Relaxed structures: In0.5Ga0.5P/In0.5Al0.5As0.8125P0.1875 on GaAs(001)

Each layer is strained to the substrate's lattice, and an alloy is one quasirandom cell.

Bulk In0.5Al0.5As0.8125P0.1875, strained in its (001) plane (8 Al, 13 As, 8 In and 3 P atoms), relaxed in r2SCAN+rVV10:
32
Lattice="7.9917 0 0 0 7.9917 0 0 0 12.0208" pbc="T T T"
Al 4.031 4.034 0.709
Al 7.958 4.069 0.663
In 7.922 7.917 0.701
Al 4.073 7.941 0.751
As 1.986 4.019 2.024
As 6.007 4.128 2.144
As 2.094 7.977 2.137
P 5.898 7.87 2.247
In 5.958 1.994 3.649
In 2.032 2.038 3.692
In 1.99 5.961 3.746
Al 6.002 6.01 3.702
P 7.871 6 5.13
As 7.98 1.99 5.242
As 4.118 5.892 5.245
As 4.008 2.1 5.367
Al 4.033 4.041 6.815
In 7.943 4.068 6.766
In 4.029 7.95 6.828
In 7.949 7.916 6.774
As 2.083 4.122 8.264
As 5.896 4.008 8.381
As 1.974 7.87 8.383
As 6.011 7.978 8.497
In 2.032 2.029 9.819
Al 5.971 2.028 9.816
Al 1.982 5.961 9.858
Al 6.011 5.958 9.853
P 7.987 5.888 11.175
As 7.885 2.096 11.285
As 4.004 5.997 11.273
As 4.118 1.984 11.396

A superlattice of the two layers (12 Al, 19 As, 12 Ga, 24 In and 29 P atoms), relaxed in r2SCAN:
96
Lattice="7.9917 0 0 0 7.9917 0 0 0 35.0312" pbc="T T T"
Ga 4.031 4.036 0.646
Ga 7.938 4.08 0.588
In 7.955 7.922 0.648
Ga 4.029 7.955 0.66
P 1.978 4.039 1.861
P 5.996 4.096 1.998
P 2.104 7.977 2.001
P 5.883 7.893 2.119
In 2.029 2.056 3.444
In 5.968 2.036 3.491
In 2.03 5.959 3.499
Ga 5.95 5.954 3.472
P 7.872 5.991 4.836
P 0.016 1.996 4.952
P 4.108 5.886 4.957
P 3.987 2.116 5.054
Ga 4.037 4.033 6.425
In 7.958 4.031 6.424
In 4.029 7.967 6.419
In 7.949 7.952 6.425
P 2.109 4.105 7.788
P 5.887 3.998 7.902
P 1.995 7.881 7.904
P 5.988 0.007 8.017
Ga 2.038 5.955 9.247
In 2.032 2.032 9.255
Ga 5.955 2.037 9.276
Ga 5.962 5.963 9.261
P 0.007 5.881 10.515
P 7.886 2.114 10.621
P 3.997 5.991 10.625
P 4.1 1.992 10.732
Ga 4.02 4.025 11.982
Ga 7.961 4.033 11.988
Ga 4.036 7.953 12.005
In 7.966 7.96 11.968
P 2.098 0.011 13.339
P 2.007 3.988 13.252
P 5.976 4.104 13.341
P 5.908 7.877 13.443
In 5.961 2.026 14.801
In 2.034 5.971 14.817
Ga 5.959 5.957 14.818
In 2.05 2.024 14.857
P 7.888 5.907 16.188
P 7.973 2.075 16.308
P 4.104 5.98 16.302
P 4.037 1.99 16.442
Al 7.95 4.024 17.616
Al 4.041 4.028 17.663
Al 4.083 7.939 17.687
In 7.919 7.951 17.702
As 1.987 4.042 18.97
As 6.008 4.099 19.106
As 2.114 7.959 19.096
P 5.882 7.885 19.218
In 2.048 2.045 20.626
In 5.949 1.992 20.634
Al 6.004 6.002 20.645
In 1.989 5.958 20.718
P 7.864 5.995 22.089
As 0.005 1.988 22.191
As 4.126 5.885 22.202
As 3.996 2.098 22.34
In 7.941 4.06 23.725
In 7.948 7.917 23.729
Al 4.031 4.042 23.78
In 4.025 7.941 23.788
As 2.082 4.125 25.225
As 5.894 4.007 25.343
As 1.971 7.867 25.345
As 6.011 7.977 25.455
In 2.034 2.029 26.778
Al 5.967 2.026 26.776
Al 1.98 5.961 26.82
Al 6.01 5.959 26.815
P 7.986 5.882 28.133
As 7.883 2.104 28.24
As 4.001 6.003 28.235
As 4.118 1.978 28.36
Al 4.027 4.034 29.68
Al 7.957 4.07 29.651
Al 4.071 7.94 29.749
In 7.926 7.92 29.663
As 1.992 4.011 31.005
As 5.994 4.136 31.12
As 2.076 7.988 31.122
P 5.92 7.86 31.225
In 5.968 1.994 32.603
In 2.025 2.043 32.696
In 1.981 5.961 32.714
Al 6.005 6.007 32.694
P 7.881 5.918 34.13
As 7.955 2.085 34.242
As 4.095 5.995 34.223
As 4.036 2 34.334
